Relaxed surfaces of RhSb (Pnma)

Miller indices refer to the conventional cell with roughly a = 6.0 Å, b = 3.9 Å, c = 6.4 Å. A slab's termination, or an adsorbate's site, needn't be the most stable one. Unless it was free, the lattice is the bulk crystal's, which may come from another functional.

A (011) slab (16 Rh and 16 Sb atoms), relaxed in r2SCAN:
32
Lattice="5.9941 0 0 0 7.4868 0 0 0 26.5631" pbc="T T F"
Sb 4.146 0.884 7.189
Sb 4.845 4.628 7.189
Rh 5.958 2.431 8.322
Rh 3.033 6.174 8.322
Rh 3.111 3.077 8.514
Rh 5.88 6.821 8.514
Sb 1.833 0.882 9.306
Sb 1.164 4.625 9.306
Sb 4.745 2.708 10.532
Sb 4.246 6.452 10.532
Rh 0.041 0.58 11.492
Rh 2.956 4.324 11.492
Rh 3.017 1.12 11.774
Rh 5.974 4.863 11.774
Sb 1.196 2.705 12.74
Sb 1.801 6.449 12.74
Sb 4.798 0.751 13.823
Sb 4.193 4.494 13.823
Rh 2.977 2.337 14.789
Rh 0.02 6.08 14.789
Rh 5.953 2.876 15.071
Rh 3.039 6.619 15.071
Sb 1.249 0.748 16.031
Sb 1.748 4.491 16.031
Sb 4.161 2.574 17.257
Sb 4.83 6.318 17.257
Rh 2.883 0.379 18.049
Rh 0.114 4.122 18.049
Rh 0.036 1.026 18.241
Rh 2.961 4.769 18.241
Sb 1.848 2.572 19.374
Sb 1.149 6.315 19.374

A (101) slab (12 Rh and 12 Sb atoms), relaxed in r2SCAN:
24
Lattice="3.8843 0 0 0 8.7689 0 0 0 26.5254" pbc="T T F"
Sb 0.971 8.076 7.253
Sb 0.971 2.9 7.806
Rh 2.913 1.065 8.118
Rh 0.971 5.517 8.221
Sb 2.913 6.129 9.738
Rh 2.913 3.505 9.788
Rh 0.971 7.989 9.887
Sb 2.913 0.923 10.621
Sb 0.971 3.349 11.546
Sb 0.971 6.867 12.323
Rh 0.971 0.72 12.443
Rh 2.913 5.047 12.377
Rh 0.971 3.147 14.148
Rh 2.913 7.475 14.083
Sb 2.913 1.328 14.203
Sb 2.913 4.845 14.979
Sb 0.971 7.272 15.904
Rh 2.913 0.205 16.639
Rh 0.971 4.69 16.737
Sb 0.971 2.066 16.787
Rh 2.913 2.678 18.304
Rh 0.971 7.13 18.407
Sb 2.913 5.294 18.72
Sb 2.913 0.118 19.273

A (001) slab (8 Rh and 8 Sb atoms), relaxed in r2SCAN:
16
Lattice="3.8843 0 0 0 5.9941 0 0 0 25.9826" pbc="T T F"
Sb 0.971 1.175 7.097
Rh 2.913 2.875 8.075
Rh 2.913 0.054 8.531
Sb 0.971 4.284 9.065
Sb 2.913 1.807 10.398
Rh 0.971 0.022 11.072
Rh 0.971 3.023 11.723
Sb 2.913 4.796 12.402
Sb 0.971 1.198 13.58
Rh 2.913 2.972 14.26
Rh 2.913 5.972 14.91
Sb 0.971 4.187 15.585
Sb 2.913 1.71 16.917
Rh 0.971 5.94 17.452
Rh 0.971 3.119 17.908
Sb 2.913 4.819 18.885

A (210) slab (20 Rh and 20 Sb atoms), relaxed in r2SCAN:
40
Lattice="6.4003 0 0 0 9.8123 0 0 0 25.5126" pbc="T T F"
Sb 3.941 0.543 7.215
Sb 5.66 5.449 7.215
Rh 5.181 2.877 7.701
Rh 4.42 7.784 7.701
Sb 0.748 1.682 8.741
Sb 2.452 6.588 8.741
Rh 1.084 4.329 8.768
Rh 2.116 9.235 8.768
Sb 3.62 3.675 9.469
Sb 5.981 8.581 9.469
Rh 4.575 0.971 9.84
Rh 5.026 5.877 9.84
Rh 1.903 2.555 11.097
Rh 1.297 7.461 11.097
Sb 0.556 4.861 11.237
Sb 2.644 9.768 11.237
Sb 5.854 1.862 11.884
Sb 3.746 6.768 11.884
Rh 4.476 4.132 12.118
Rh 5.125 9.038 12.118
Rh 1.276 0.774 13.395
Rh 1.924 5.68 13.395
Sb 2.654 3.044 13.628
Sb 0.546 7.95 13.628
Sb 3.756 0.045 14.276
Sb 5.845 4.951 14.276
Rh 5.103 2.351 14.416
Rh 4.498 7.258 14.416
Rh 1.375 3.935 15.672
Rh 1.825 8.841 15.672
Sb 0.419 1.231 16.044
Sb 2.781 6.138 16.044
Rh 4.284 0.578 16.745
Rh 5.316 5.484 16.745
Sb 3.948 3.224 16.772
Sb 5.652 8.13 16.772
Rh 1.981 2.029 17.811
Rh 1.219 6.935 17.811
Sb 0.74 4.363 18.298
Sb 2.46 9.269 18.298
